Relaxed surfaces of TiHf2O6 (Pbcn)

Miller indices refer to the conventional cell with roughly a = 14.5 Å, b = 5.6 Å, c = 5.1 Å. A slab's termination, or an adsorbate's site, needn't be the most stable one. Unless it was free, the lattice is the bulk crystal's, which may come from another functional.

A (312) slab (40 Hf, 120 O and 20 Ti atoms), relaxed in r2SCAN+rVV10:
180
Lattice="12.1914 0 0 -2.929 16.0295 0 0 0 25.5761" pbc="T T F"
O 4.326 8.321 7.309
O -0.673 13.456 7.477
O 9.335 2.737 7.579
O 9.055 5.586 7.794
O 4.353 11.392 7.843
O 2.306 13.98 7.908
O 2.247 0.551 7.961
O 7.785 8.262 8.104
Hf 3.133 9.709 8.136
O 1.41 8.699 8.218
O 0.701 3.15 8.303
O 6.464 3.411 8.276
Ti 8.203 4.025 8.272
Hf 5.773 7.519 8.388
Ti 0.81 13.018 8.376
Hf 10.913 2.169 8.605
O 9.284 10.879 8.56
Hf -1.579 14.923 8.59
O 7.014 0.346 8.733
O 8.713 13.98 8.696
O 1.801 11.39 8.774
O 1.729 5.943 8.914
Hf 9.461 7.14 8.953
O 12.082 0.583 9.145
Hf 2.446 2.119 9.125
Hf 7.589 10.076 9.058
Ti 4.946 12.519 9.085
Hf 2.346 15.578 9.111
O 6.861 5.987 9.207
O -0.766 6.332 9.159
Ti 0.307 4.745 9.256
O 4.423 1.395 9.354
O -1.395 8.747 9.357
O 6.65 11.865 9.396
O 5.809 14.228 9.438
O 5.735 9.084 9.497
O 0.46 14.525 9.491
O 3.639 3.874 9.562
O 10.859 3.773 9.691
Hf 0.537 7.878 9.728
O 4.342 6.819 9.823
Hf 5.695 2.889 10.025
Ti 7.74 13.466 10.045
O 9.66 1.455 10.097
O 8.204 3.983 10.125
O 3.183 9.538 10.101
Hf -1.759 10.634 10.132
O -0.31 12.138 10.058
Ti 3.002 5.532 10.227
Hf 5.269 16.024 10.267
O 4 12.13 10.562
O -1.737 14.761 10.605
O 8.399 9.514 10.718
O 1.887 1.427 10.846
O 1.192 4.364 10.806
O 8.983 6.662 10.786
Hf 1.894 11.154 10.812
O 3.217 15.024 10.828
O 8.961 12.264 10.928
Ti 7.176 5.772 10.976
O 0.487 9.659 10.994
O 7.04 1.694 11.131
Hf -0.058 0.403 11.195
O 1.969 7.123 11.159
Hf 4.507 8.439 11.188
Ti -0.257 13.763 11.244
O 7.723 15.041 11.191
O 5.814 4.5 11.298
Hf 9.61 3.246 11.38
O 6.394 7.367 11.624
O 1.518 12.932 11.745
O 11.518 2.222 11.879
O 5.711 9.926 11.917
O 4.383 2.384 12.016
O -0.881 7.47 11.992
O 0.679 15.24 12.029
O 10.812 4.722 12.086
O 6.498 12.984 12.109
O 3.34 5.296 12.168
O -1.857 10.39 12.197
Hf 4.962 11.736 12.435
O 5.425 15.714 12.351
O 8.301 5.031 12.52
Ti 9.996 6.356 12.548
Hf 7.5 8.961 12.5
O 3.107 10.652 12.467
Ti 2.499 14.488 12.519
Hf 3.013 1.054 12.634
Hf 0.413 3.826 12.641
O -1.074 12.987 12.681
O 1.074 0.055 12.895
Hf -0.413 9.216 12.935
Hf 9.178 11.989 12.943
Ti 2.196 6.687 13.028
Hf 7.229 1.307 13.141
O 9.085 2.39 13.109
Hf 4.691 4.082 13.076
O 3.89 8.011 13.056
Ti 6.763 14.584 13.057
O 3.837 13.358 13.225
O 1.857 2.653 13.379
O 8.851 7.747 13.408
O 5.693 0.059 13.467
O 1.379 8.32 13.49
O 8.584 13.831 13.547
O 0.881 5.573 13.584
O 7.808 10.658 13.56
O 6.481 3.116 13.659
O 0.673 10.821 13.697
O 10.673 0.11 13.831
O 5.798 5.676 13.952
Hf 2.581 9.797 14.196
O 6.377 8.543 14.278
Ti -2.672 15.309 14.332
Hf 7.685 4.603 14.388
O 10.222 5.919 14.417
O 5.152 11.349 14.445
Hf 0.058 12.639 14.381
O 1.539 14.031 14.385
O 3.231 0.778 14.648
O -0.487 3.383 14.582
Ti 5.015 7.27 14.6
O -1.887 11.615 14.73
O 6.046 14.047 14.748
Hf 10.297 1.888 14.764
O 3.208 6.38 14.79
O -1.192 8.679 14.77
O 3.792 3.529 14.858
O 8.191 0.912 15.014
O -1.192 14.311 14.971
Ti 9.189 7.511 15.349
Hf 3.994 13.048 15.309
Hf 1.759 2.409 15.444
O 0.31 0.904 15.518
O 9.009 3.505 15.475
O 3.987 9.059 15.452
O 2.531 11.587 15.479
Ti 1.522 15.605 15.531
Hf 6.496 10.153 15.551
Hf -0.537 5.164 15.848
O 7.85 6.224 15.754
O 1.332 9.269 15.885
O 8.552 9.169 16.014
O 6.456 3.958 16.079
O 8.803 14.547 16.085
O 3.454 14.843 16.138
O 5.542 1.177 16.18
O 1.395 4.296 16.219
O 7.768 11.648 16.222
Ti -0.307 8.298 16.32
O 0.766 6.71 16.417
O 5.33 7.056 16.37
O 0.109 12.46 16.431
Ti 7.245 0.523 16.492
Hf 4.602 2.967 16.518
Hf 9.745 10.923 16.451
Hf 6.917 13.494 16.465
Hf 2.731 5.903 16.623
O 10.462 7.1 16.662
O 10.39 1.652 16.802
O 5.178 12.696 16.843
O 0.549 15.092 16.88
O 2.908 2.163 17.016
Hf 1.279 10.873 16.972
Hf -1.35 14.149 16.986
Ti 11.381 0.025 17.2
Hf 6.419 5.524 17.188
Ti 3.989 9.017 17.304
O 5.727 9.631 17.3
O -0.701 9.892 17.273
Hf 9.058 3.334 17.44
O 10.781 4.343 17.358
O 4.406 4.78 17.473
O -2.247 12.491 17.615
O 7.839 1.65 17.733
O 6.956 15.092 17.668
O 3.137 7.457 17.782
O 2.856 10.306 17.998
O -2.256 15.616 18.099
O 7.866 4.721 18.267

A (411) slab (32 Hf, 96 O and 16 Ti atoms), relaxed in r2SCAN+rVV10:
144
Lattice="7.514 0 0 -1.327 20.8121 0 0 0 25.9304" pbc="T T F"
O 0.586 17.722 7.575
O 2.792 20.404 7.756
O 5.998 20.587 7.932
O 0.628 2.644 8.257
O 0.675 14.007 8.382
Ti 0.631 15.863 8.414
O 3.346 6.641 8.512
Hf 2.234 18.607 8.463
O 5.378 2.606 8.638
O 0.21 5.52 8.58
O 6.193 16.434 8.638
O 2.433 16.383 8.723
Hf -1.122 18.51 8.668
Hf 5.554 0.514 8.765
Hf 1.241 0.876 9.02
Ti 7.047 3.89 9.005
O 1.34 8.764 9.197
O 4.427 18.966 9.22
O 0.549 19.622 9.21
O 4.754 9.141 9.253
O 6.388 12.066 9.274
Hf 1.611 6.724 9.472
O 2.945 1.877 9.566
Ti 3.861 3.566 9.623
O 3.661 11.757 9.571
O 5.251 4.913 9.84
Hf 4.792 7.085 9.82
Hf 2.95 9.896 9.859
Ti 0.482 12.968 9.905
Hf -0.581 9.894 10.01
O 1.096 11.204 9.977
O 7.203 1.065 10.188
O 2.465 4.682 10.181
O 4.449 14.52 10.226
O 0.494 15.834 10.21
O 6.625 7.887 10.35
Ti 4.957 12.646 10.382
O 2.315 18.309 10.418
O 4.714 0.165 10.634
O -1.015 18.091 10.648
Hf 5.95 15.799 10.662
O -0.094 3.826 10.807
O 3.219 7.606 10.903
Hf 2.532 15.792 10.851
O 1.914 13.813 11.057
O 1.892 0.183 11.282
O 4.235 3.038 11.311
O 5.662 10.851 11.279
O -0.807 13.659 11.273
O 4.28 16.899 11.293
O 0.909 6.412 11.425
Hf 4.112 18.942 11.388
Ti 3.46 1.22 11.48
Hf 0.7 18.855 11.497
O 3.033 10.039 11.84
O 0.26 9.427 11.882
Ti 0.192 1.191 12.02
Hf 5.762 4.341 12.01
O 5.387 6.388 12.035
Hf 1.582 4.532 12.078
O 5.544 20.229 12.12
O 1.365 16.926 12.196
O 1.65 2.468 12.402
O 4.39 12.641 12.359
Hf -0.395 7.547 12.47
O 6.34 2.22 12.603
O 2.455 19.523 12.619
O 6.311 15.914 12.717
Ti 4.729 10.586 12.842
O 0.93 12.005 12.945
O 3.193 15.221 12.877
Hf 3.619 7.504 12.961
O 5.257 8.807 12.986
Hf 2.568 13.308 12.97
O 2.994 5.591 13.054
Ti 1.458 10.226 13.088
O -0.124 4.898 13.214
O 3.732 1.289 13.311
O -0.153 18.592 13.328
Hf 6.582 13.265 13.46
O 4.537 18.344 13.528
O 1.797 8.171 13.571
O 4.822 3.886 13.734
O 0.643 0.583 13.811
O 0.8 14.424 13.895
Hf 4.605 16.281 13.853
Hf 0.425 16.471 13.921
Ti 5.995 19.621 13.91
O 5.927 11.385 14.048
O 3.154 10.773 14.09
Hf 5.487 1.957 14.433
Hf 2.075 1.87 14.543
O 5.278 14.401 14.506
Ti 2.727 19.592 14.451
O 1.907 3.913 14.637
O 1.952 17.774 14.62
O 4.295 20.629 14.649
O 6.994 7.153 14.658
O 0.525 9.961 14.651
O 4.273 6.999 14.874
O 2.968 13.206 15.028
Hf 3.655 5.02 15.08
O 6.281 16.986 15.124
O 7.202 2.721 15.283
Hf 0.237 5.013 15.268
O 1.473 20.647 15.296
O 3.872 2.504 15.513
Ti 1.23 8.166 15.548
O -0.438 12.926 15.58
O 5.693 4.978 15.721
O 1.738 6.292 15.704
O 3.722 16.13 15.749
O -1.016 19.747 15.742
Hf 6.768 10.919 15.92
Ti 5.705 7.844 16.026
O 5.091 9.608 15.953
Hf 3.237 10.916 16.071
Hf 1.395 13.727 16.11
O 0.936 15.899 16.09
Ti 2.326 17.246 16.308
O 2.526 9.055 16.359
O 3.242 18.935 16.364
Hf 4.576 14.088 16.458
O 5.638 1.19 16.72
O 1.76 1.846 16.71
O -0.201 8.746 16.656
O 1.433 11.671 16.678
O 4.847 12.048 16.734
Ti -0.86 16.922 16.925
Hf 4.946 19.936 16.911
O 3.754 4.429 17.207
Hf 0.633 20.298 17.165
Hf 7.309 2.302 17.263
O -0.006 4.378 17.292
O 0.809 18.206 17.292
O 2.841 14.171 17.419
O 5.977 15.292 17.351
Hf 3.953 2.206 17.467
Ti 5.556 4.949 17.516
O 5.512 6.805 17.548
O 5.559 18.168 17.673
O 0.189 0.225 17.999
O 3.395 0.408 18.174
O 5.601 3.09 18.356
